Relaxed structures from a DFT study of interstitial O near the interface of SiO2 on Si3N4

They can include metastable forms and reference structures, such as a clean host or a free molecule. Learned potentials proposed many of the starting structures, and made any amorphous part.

A periodic cell (H22N162O151Si194, charge -1, net moment 1 μB), relaxed in HSE06:
529
Lattice="11.3 11.3 0 -11.3 11.3 0 0.0291 0.0511 25.4063" pbc="T T T"
Si 1.052 19.239 0.005
O 6.314 10.127 0.131
O -4.996 10.154 0.132
Si -4.431 8.633 0.23
Si 6.885 8.611 0.243
O -2.274 5.903 0.339
N 1.824 6.493 0.332
Si -8.085 9.731 0.322
Si 3.24 9.717 0.299
O -0.796 10.59 0.317
O 10.527 10.579 0.327
N -0.569 7.88 0.404
O -2.287 17.212 0.378
N 1.801 17.775 0.367
N -0.574 19.166 0.452
Si -1.636 2.252 0.69
Si -1.662 13.55 0.694
O 5.015 5.909 0.788
N 4.211 8.35 0.8
N -7.097 8.374 0.803
O 5.006 17.224 0.782
O -0.189 2.957 0.941
N 1.698 9.275 0.875
O -0.212 14.247 0.934
N 1.69 20.554 0.913
Si 1.178 2.03 1.059
N -7.519 11.147 1.099
N 3.801 11.122 1.083
Si 1.163 13.33 1.057
Si -5.148 16.093 1.095
Si 6.136 16.099 1.075
N -2.972 3.097 1.274
Si 3.501 3.845 1.329
Si -5.787 10.91 1.287
Si 5.534 10.9 1.281
N -2.99 14.395 1.303
Si 3.489 15.146 1.347
Si -1.274 6.633 1.38
Si -1.278 17.915 1.435
N -5.024 12.336 1.626
N 6.299 12.328 1.601
O -8.722 13.856 1.676
O 2.561 13.855 1.673
N -6.193 14.814 1.731
N 5.105 14.81 1.71
N 6.652 7.942 1.823
N -4.67 7.968 1.807
N -2.029 12.167 1.82
N 9.294 12.174 1.816
Si -0.666 11.128 1.876
Si 10.652 11.126 1.887
N -0.062 5.542 1.964
Si 1.559 6.16 1.955
N -0.084 16.808 2.014
Si 1.537 17.436 1.993
Si -3.515 12.893 2.082
Si 7.801 12.899 2.06
N 0.709 0.885 2.207
N 0.689 12.177 2.195
N 2.74 4.981 2.336
N -4.169 5.291 2.407
Si -6.261 8.414 2.369
Si 5.056 8.393 2.361
N 2.732 16.284 2.36
N -4.171 16.576 2.446
Si 1.332 9.207 2.578
Si 1.327 20.466 2.616
Si 5.537 13.447 2.704
Si -5.769 13.454 2.731
Si -3.241 3.904 2.781
N -2.138 7.149 2.848
N -0.296 9.773 2.844
N 5.232 10.027 2.786
N -6.087 10.053 2.799
Si -3.248 15.187 2.818
Si -3.895 6.935 2.934
H -1.004 9.051 2.919
Si -7.535 11.019 2.896
Si 3.78 10.982 2.878
N -2.131 18.394 2.93
N -0.293 21.07 2.863
Si -3.882 18.217 2.967
H -1.016 20.372 2.99
N 1.513 7.557 3.063
N 1.509 18.816 3.128
Si -0.283 4.657 3.411
H 3.655 6.855 3.449
N -4.211 13.839 3.421
N 7.101 13.85 3.387
H 3.662 18.136 3.434
N -8.901 10.181 3.531
N 2.414 10.16 3.548
Si -0.298 15.914 3.469
N 4.331 12.514 3.566
N -6.982 12.569 3.641
N 0.893 3.443 3.722
N -1.767 3.909 3.684
N -6.899 7.481 3.667
N 4.43 7.46 3.67
N 0.893 14.716 3.728
Si 0.73 1.705 3.816
Si 2.396 4.253 3.847
Si 0.708 12.99 3.805
N -1.797 15.153 3.75
Si 2.414 15.528 3.864
H -1.536 1.927 4.123
H -1.567 13.188 4.082
N -0.813 1.29 4.418
N -0.84 12.579 4.418
Si -1.626 6.788 4.484
N -4.48 7.422 4.541
N -0.127 6.047 4.597
N 6.839 7.351 4.589
Si -1.61 18.011 4.576
N 2.421 5.677 4.731
Si 1.365 6.941 4.711
N -0.109 17.276 4.657
N 3.552 14.758 4.836
Si 1.411 18.139 4.781
N -9.331 12.443 4.899
N 1.947 12.426 4.856
N 2.448 16.862 4.859
N 3.431 3.532 5
N -2.837 5.628 5.048
Si 3.524 13.105 5.001
Si -6.062 7.206 5.141
Si -9.403 10.716 5.113
Si 1.905 10.721 5.143
Si -7.772 13.167 5.11
H 7.622 13.798 5.101
Si 5.248 7.194 5.154
H -3.879 13.786 5.212
N -2.813 16.848 5.186
Si -2.157 4.144 5.403
Si -2.224 15.305 5.477
N 0.317 10.433 5.694
N 0.326 21.716 5.67
N -2.033 7.847 5.79
Si -1.029 11.641 5.774
Si 10.289 11.618 5.752
N 8.277 14.082 5.839
Si -3.507 6.906 5.873
Si -3.5 18.151 5.942
N -2.028 19.091 5.863
Si 3.305 4.999 5.967
N 4.868 5.662 6.021
N -3.232 14.023 5.972
Si 3.451 16.078 6.047
N 4.919 16.981 5.971
N 1.861 7.722 6.2
N 8.923 10.692 6.22
N -8.248 10.127 6.267
N 3.074 10.194 6.336
N -2.405 10.724 6.261
H -0.275 16.112 6.315
N 1.88 18.945 6.258
H -0.465 5.228 6.436
H -5.761 10.676 6.439
N -6.243 8.285 6.541
N 5.046 8.272 6.526
N 4.105 12.794 6.566
N -1.003 15.479 6.622
N -1.091 4.472 6.67
N -7.134 12.835 6.689
Si -7.947 8.494 6.822
Si 3.351 8.557 6.799
Si -2.049 9.124 6.867
Si -2.027 20.416 6.891
H 5.487 10.599 6.992
Si -7.04 11.127 6.979
Si 4.183 11.217 7.24
N -0.586 0.859 7.295
N -0.618 12.183 7.315
N 2.276 5.2 7.374
N -4.261 6.622 7.359
Si 0.279 10.645 7.397
Si 7.629 13.948 7.389
Si -5.516 16.591 7.441
Si 5.846 16.621 7.379
N -4.311 17.88 7.406
Si 0.334 21.946 7.377
N 6.903 12.387 7.5
N 6.242 14.959 7.531
N 2.374 16.375 7.462
Si 7.9 10.968 7.626
Si -3.837 13.822 7.557
Si 1.82 6.826 7.739
N -3.634 9.21 7.716
N 7.651 9.213 7.683
Si -3.343 10.937 7.741
N -5.247 14.863 7.658
Si -4.978 8.162 7.83
Si 6.302 8.171 7.825
Si 4.756 13.947 7.751
Si 1.901 17.999 7.771
N -4.531 12.207 7.921
N -0.619 9.291 7.958
N -0.562 20.593 7.96
N -9.695 11.525 8.139
Si -6.629 13.855 8.088
Si -1.01 3.874 8.235
N 1.513 11.478 8.222
Si -0.952 15.059 8.242
N 0.59 3.174 8.264
N 3.145 7.73 8.333
N 0.698 14.408 8.34
Si 0.499 1.508 8.398
N 5.826 12.637 8.43
N 3.205 18.953 8.351
N -2.308 2.793 8.472
Si 0.453 12.774 8.474
N -2.381 14.07 8.516
Si 1.956 4.087 8.626
N -7.107 10.858 8.706
Si 2.155 15.224 8.711
N 4.879 5.556 8.849
N 4.99 16.847 8.838
N 0.561 6.96 8.933
N -8.04 14.409 8.875
N 3.927 10.933 8.984
N 0.642 18.226 8.956
N 8.737 11.255 9.102
N 3.51 14.194 9.053
N -2.486 11.209 9.202
Si -5.662 11.687 9.24
Si 0.129 8.589 9.315
Si 0.257 19.877 9.274
Si 4.274 7.032 9.432
N 5.596 8.153 9.442
Si -8.731 10.983 9.423
Si -6.954 6.986 9.451
N -5.664 8.154 9.463
Si 9.359 12.803 9.534
N -1.093 4.921 9.593
Si 2.347 10.988 9.594
Si -1.997 12.818 9.615
N -0.999 16.119 9.578
H -6.06 16.293 9.608
H 5.368 16.253 9.563
Si 5.276 11.69 9.699
N -6.231 13.172 9.715
N 1.69 20.85 9.848
N -0.266 1.259 9.945
N 1.523 9.528 9.936
N -0.351 12.591 10.011
H -1.892 16.211 10.036
H -1.846 4.681 10.22
N 1.698 4.851 10.16
Si 0.24 5.765 10.213
N 1.786 16.068 10.202
Si 0.325 16.998 10.193
N 6.412 10.61 10.287
N -4.875 10.665 10.314
Si -7.766 13.609 10.407
Si 7.967 11.225 10.612
Si -3.299 11.2 10.694
N -8.931 12.311 10.656
Si 3.435 13.52 10.683
Si -5.442 9.142 10.842
Si 5.848 9.104 10.843
N 2.131 12.344 10.792
N -0.542 8.604 10.899
O 4.78 12.644 10.903
N 8.393 12.915 10.94
N -0.393 19.963 10.864
N 3.83 6.515 11.028
N -2.968 12.909 11.009
H -2.486 18.3 11
N 3.895 17.779 11.055
H -2.604 6.888 11.176
Si 0.606 0.862 11.344
Si 2.91 5.037 11.346
Si 0.472 12.173 11.433
Si 2.949 16.327 11.419
Si 1.162 20.515 11.441
Si 1.004 9.18 11.514
N -7.664 14.785 11.706
Si -1.315 18.808 11.729
Si -1.412 7.451 11.816
N -0.104 17.536 11.82
N -0.155 6.218 11.87
O 7.023 8.718 11.925
O -4.258 8.764 11.929
N -6.832 9.166 11.92
N 4.446 9.165 11.91
N 3.599 14.784 11.863
N -10.388 10.679 12.249
N 8.65 10.775 12.162
Si -7.541 7.635 12.321
Si 3.707 7.653 12.312
N 0.755 10.643 12.322
N -2.635 10.794 12.253
N 1.969 8.021 12.418
Si 9.037 12.477 12.443
N 2.034 19.337 12.398
Si -2.31 12.513 12.52
N -0.556 1.597 12.569
N -0.618 12.941 12.647
O 2.228 5.429 12.782
O 2.25 16.774 12.83
O -5.741 16.042 12.938
Si 1.143 17.943 12.936
Si 1.123 6.601 12.956
Si 7.409 9.945 12.966
Si -3.89 9.955 13.013
N 6.056 11.063 13.046
O 5.585 16.028 12.992
N -5.246 11.07 13.053
Si -6.714 10.235 13.316
Si 4.573 10.244 13.303
Si -6.823 14.843 13.253
N -1.705 19.441 13.276
N -1.72 8.145 13.353
Si 4.502 14.839 13.356
H -1.152 8.97 13.508
O -8.069 11.106 13.505
O 3.177 11.056 13.484
H -1.136 20.255 13.479
O 8.012 12.94 13.64
O -5.959 13.542 13.606
N 4.612 7.063 13.75
O -3.33 12.972 13.715
O 5.378 13.553 13.731
N -6.656 7.062 13.771
Si -9.635 10.749 13.771
Si 1.609 10.729 13.791
Si -5.311 5.97 13.944
O -3.869 6.765 13.924
Si -5.334 17.274 13.905
O -3.879 18.045 13.87
Si 6.492 12.441 13.968
Si -4.855 12.456 13.979
Si 0.072 1.89 14.108
O 1.128 3.102 14.19
Si 0.072 13.215 14.164
O 1.153 14.406 14.227
O 0.81 6.859 14.537
Si -2.92 7.957 14.55
O 0.793 18.213 14.509
Si -2.906 19.23 14.476
O 3.546 3.748 14.61
N 7.563 9.434 14.615
O -10.395 11.888 14.588
O 0.896 11.897 14.616
O 1.407 9.432 14.706
N -3.759 9.459 14.663
O 3.57 15.068 14.71
O 1.459 20.749 14.679
N -6.481 9.554 14.909
N 4.83 9.56 14.893
O -1.083 2.148 15.187
Si 4.483 7.936 15.235
Si -6.812 7.927 15.254
O -1.067 13.499 15.251
O -5.14 16.479 15.317
Si 2.192 3.301 15.409
O -5.115 5.181 15.357
Si 1.485 8.021 15.465
O -4.964 11.842 15.491
O 6.425 11.814 15.478
Si 2.202 14.602 15.462
Si 1.493 19.343 15.453
Si -5.048 10.202 15.639
Si 6.287 10.18 15.611
O 3.014 7.664 15.821
O 3.011 18.948 15.82
O -2.205 19.039 15.92
O -2.232 7.781 15.999
O -8.921 13.189 16.239
O 5.588 7.411 16.327
O 2.382 13.178 16.272
O 1.487 4.379 16.448
O -5.716 7.411 16.361
O 1.479 15.663 16.501
Si -5.006 5.989 16.744
Si -5.008 17.287 16.705
Si -1.081 1.982 16.785
O -0.851 5.795 16.849
Si -1.077 13.289 16.842
O -0.85 17.075 16.846
O 0.796 8.217 16.905
O 0.8 19.549 16.89
O 6.156 9.951 17.229
O -2.565 12.827 17.187
O 8.735 12.839 17.165
Si -2.038 18.099 17.219
O 0.065 0.96 17.263
Si -2.04 6.801 17.265
O -5.158 9.97 17.253
O 0.066 12.257 17.299
O -3.521 17.429 17.333
Si 0.172 4.669 17.395
O -3.521 6.127 17.381
Si -9.63 12.201 17.367
Si 1.671 12.187 17.391
Si 0.163 15.965 17.436
O -0.745 3.361 17.517
O -9.348 10.581 17.487
O 1.949 10.566 17.485
O -0.75 14.655 17.603
O -5.859 16.432 17.738
O 5.438 16.428 17.766
Si 1.205 9.243 18.103
Si 1.209 20.557 18.105
O -6.629 14.091 18.369
O 4.673 14.082 18.382
Si 7.96 13.08 18.548
Si -5.478 10.772 18.629
Si 5.833 10.755 18.604
Si -3.348 13.092 18.562
O 7.261 14.542 18.589
O -4.04 14.556 18.574
O -1.667 18.833 18.631
O -1.658 7.514 18.683
O -0.216 9.697 18.74
O -4.486 12.009 18.734
O 6.828 11.99 18.709
O -9.047 12.873 18.724
Si -5.515 15.213 18.723
Si 5.787 15.202 18.741
O -0.211 21.004 18.747
O -6.935 11.459 18.764
O 4.379 11.451 18.755
O 2.257 12.846 18.753
O 0.568 5.085 18.89
O 0.553 16.423 18.92
Si -7.484 12.942 19.125
Si 3.825 12.927 19.137
O 2.093 8.401 19.193
O 2.089 19.707 19.201
Si -1.337 20.149 19.539
Si -1.331 8.852 19.555
O -2.276 12.819 19.729
O 9.034 12.793 19.711
O -2.744 9.593 19.782
O 8.552 9.588 19.77
O -5.271 9.845 19.946
O 6.029 9.827 19.925
O 3.84 6.569 20.213
O -5.566 15.922 20.165
O 5.735 15.916 20.182
O 3.836 17.874 20.214
Si 0.734 4.967 20.488
Si 2.504 7.47 20.474
Si 0.732 16.279 20.514
Si 2.504 18.778 20.486
O 1.844 3.813 20.711
O -7.383 13.408 20.666
O 3.919 13.405 20.676
O 1.838 15.116 20.714
O 1.313 6.436 20.908
Si -3.933 9.849 20.866
Si 7.361 9.838 20.853
O 1.318 17.745 20.937
O -0.72 20.032 21.048
Si 4.843 5.612 21.078
O -0.697 8.754 21.055
Si 4.835 16.914 21.08
Si 8.96 12.278 21.242
O -0.645 4.536 21.279
Si -2.335 12.297 21.257
O -0.645 15.851 21.307
Si 3.132 3.244 21.501
O -3.633 11.326 21.514
O 7.652 11.319 21.496
Si 3.129 14.545 21.504
O 10.224 11.343 21.606
O -1.057 11.372 21.599
O 2.874 8.457 21.713
O 2.872 19.758 21.734
O 3.996 4.54 21.953
O -5.506 6.532 21.971
O 5.81 6.521 21.971
O -4.031 8.707 22.007
O 7.271 8.699 22.001
O 8.971 13.693 22.033
O 3.986 15.845 21.955
Si -0.456 9.97 22.131
O -2.334 13.709 22.055
Si -0.476 21.239 22.136
O 1.123 10.271 22.357
O 1.102 21.546 22.359
Si -1.254 3.543 22.452
Si -1.252 14.852 22.475
O -8.639 13.763 22.806
O 2.66 13.766 22.811
Si -4.49 7.399 22.871
Si 6.825 7.39 22.872
O -0.006 2.687 22.994
Si -9.125 9.207 22.978
Si 2.192 9.214 22.957
O -0.006 13.985 23
O -3.211 6.48 23.266
O -3.196 17.775 23.277
O -1.169 9.48 23.487
O -1.17 20.748 23.503
Si 1.414 2.944 23.68
O -1.974 4.325 23.673
O 1.464 4.622 23.746
Si 1.413 14.246 23.686
O -1.956 15.629 23.71
O 1.278 8.159 23.784
O 1.456 15.923 23.757
O 1.27 19.453 23.817
O 3.698 6.532 23.996
O 3.67 17.848 24.014
O -8.104 9.843 24.075
O 3.232 9.823 24.052
Si -2.964 5.36 24.426
N -5.19 7.79 24.381
N 6.13 7.77 24.389
Si -2.953 16.667 24.451
Si 2.554 5.506 24.578
Si 2.538 16.808 24.601
H -1.716 1.822 24.722
H -1.766 13.126 24.727
O 1.518 1.891 24.904
O 1.511 13.187 24.905
O -4.371 4.764 25.01
O -4.359 16.061 25.03
Si 4.724 7.149 25.129
Si -6.592 7.168 25.132
Si -1.339 9.276 25.075
Si -1.327 20.562 25.098
O 3.361 4.238 25.186
O 3.35 15.545 25.203
O -2.858 8.89 25.334
Si 1.089 8.006 25.377
O 8.454 8.884 25.356
